Relaxed point defects in W15Li13N28 (P-3)

Each is one defect in a periodic cell, named by the atoms that it adds and removes. Nearby atoms may have rearranged, and its site needn't be the most stable one. Unless it was free, the lattice is the bulk crystal's, which may come from another functional.

One N vacancy (Li39N83W45), relaxed in r2SCAN:
167
Lattice="7.6736 0 -10.4288 -3.8368 6.6456 -10.4288 0 0 31.2863" pbc="T T T"
N 2.21 6.347 -17.105
Li 3.813 6.608 -15.624
N 0.553 6.029 -14.258
N 3.291 5.082 -14.203
W 5.472 2.534 -13.006
W 2.147 6.326 -13.044
N 0.558 6.015 -11.794
N 6.609 1.232 -11.69
N 3.308 5.12 -11.695
Li 4.415 3.654 -10.424
Li 1.546 4.638 -10.435
Li -0.958 5.64 -10.446
N 2.262 6.324 -9.17
N 5.46 2.52 -9.075
N 2.734 3.476 -9.063
N 0.006 4.433 -9.087
W 1.09 3.165 -7.859
W 0.565 5.973 -7.857
W 6.526 1.316 -7.837
W 3.821 2.207 -7.827
W 3.27 5.011 -7.824
N -2.74 5.412 -6.668
N 5.485 2.534 -6.6
N 2.72 3.479 -6.601
N 0.003 4.436 -6.628
N 2.212 6.318 -6.647
Li 4.912 0.954 -5.216
Li 2.197 1.912 -5.219
Li -0.555 2.864 -5.227
Li 4.379 3.781 -5.212
Li 1.645 4.726 -5.225
Li -1.069 5.646 -5.214
Li 3.835 6.635 -5.215
N 6.596 1.259 -3.775
N 3.839 2.219 -3.786
N 1.112 3.159 -3.82
N -1.652 4.109 -3.835
N 3.288 5.073 -3.774
N 0.55 6.026 -3.834
W 3.3 0.645 -2.571
W 0.57 1.622 -2.614
W 5.472 2.535 -2.571
W 2.744 3.471 -2.561
W 0.001 4.43 -2.604
W -2.71 5.341 -2.615
W 2.151 6.324 -2.625
N -1.647 4.119 -1.372
N 0.549 6.025 -1.372
N 1.587 0.3 -1.265
N 6.627 1.22 -1.263
N 3.839 2.221 -1.325
N 1.098 3.161 -1.347
N 3.298 5.105 -1.254
Li 4.575 3.673 -0.053
Li 1.447 4.764 -0.1
Li 4.803 0.948 -0.023
Li 2.261 1.885 -0.033
Li -0.613 2.968 -0.042
Li -0.998 5.673 -0.023
W -3.829 6.631 -0.022
N -2.782 5.412 1.25
N 0.533 1.502 1.265
N 5.51 2.493 1.345
N -0.027 4.417 1.308
N 2.272 6.35 1.269
N 3.286 0.62 1.355
N 2.753 3.38 1.9
W 1.665 0.312 2.603
W 6.602 1.258 2.602
W 3.988 2.095 2.596
W 0.908 3.242 2.554
W -1.693 4.111 2.564
W 3.273 5.177 2.596
W 0.545 6.018 2.574
N 3.288 0.676 3.82
N 0.634 1.632 3.759
N 5.496 2.535 3.834
N -0.01 4.438 3.815
N -2.756 5.38 3.776
N 2.2 6.322 3.795
Li 4.949 0.938 5.243
Li -0.57 2.87 5.238
Li -1.127 5.723 5.212
Li 2.139 1.727 5.337
Li 4.577 3.816 5.324
Li 1.505 4.891 5.316
N 1.629 0.301 6.649
N 3.837 2.22 6.605
N 1.113 3.162 6.576
N -1.657 4.109 6.599
N 3.289 5.078 6.64
N 0.539 6.038 6.599
N 6.591 1.26 6.65
W 3.299 0.645 7.847
W 0.568 1.628 7.815
W 2.746 3.474 7.841
W 0.003 4.432 7.823
W -2.716 5.343 7.807
W 2.149 6.33 7.819
W 5.469 2.54 7.853
N 3.833 2.218 9.068
N 1.098 3.161 9.051
N -1.638 4.121 9.061
N 0.553 6.012 9.059
N 1.588 0.301 9.159
N 6.599 1.254 9.166
N 3.296 5.1 9.164
Li 4.77 1.004 10.444
Li 2.297 2.01 10.436
Li -0.535 2.972 10.404
Li 4.428 3.651 10.438
Li 1.531 4.632 10.424
Li -0.929 5.653 10.426
W 3.794 6.615 10.363
N 0.548 1.511 11.692
N -2.819 5.426 11.694
N 2.246 6.351 11.673
N 3.293 0.63 11.801
N 5.481 2.54 11.791
N 2.737 3.49 11.796
N -0.01 4.422 11.776
W 1.692 0.304 13.041
W 6.556 1.325 13.025
W 3.845 2.223 13.035
W 1.09 3.17 13.006
W -1.626 4.111 12.997
W 3.265 5.035 13.025
W 0.526 6.012 13
N 0.565 1.57 14.206
N -0.007 4.428 14.225
N -2.809 5.319 14.208
N 3.292 0.63 14.257
N 5.489 2.552 14.253
N 2.733 3.503 14.254
Li 2.202 1.919 15.645
Li -0.501 2.856 15.641
Li 4.391 3.778 15.647
Li 1.643 4.727 15.639
Li -1.038 5.713 15.648
Li 4.897 0.997 15.652
N 1.11 3.16 17.026
N -1.635 4.116 17.03
N 1.631 0.309 17.084
N 6.593 1.263 17.085
N 3.834 2.221 17.057
W 0.567 1.628 18.241
W -2.713 5.351 18.245
W 3.301 0.645 18.287
W 2.746 3.47 18.284
W 0.002 4.432 18.261
N 3.837 2.221 19.508
N 1.098 3.165 19.487
N -1.647 4.123 19.488
N 1.625 0.313 19.599
W 0.028 0.051 20.712
Li 4.769 0.987 20.865
Li 2.296 2.029 20.877
Li -0.58 3.006 20.859
N 0.523 1.508 22.097
N -2.795 5.436 22.112
N 3.266 0.625 22.218
W 1.677 0.318 23.449
W -1.626 4.126 23.423
N 0.546 1.564 24.618
N 3.271 0.606 24.685
Li -0.001 0.01 26.101
N 1.637 0.311 27.512
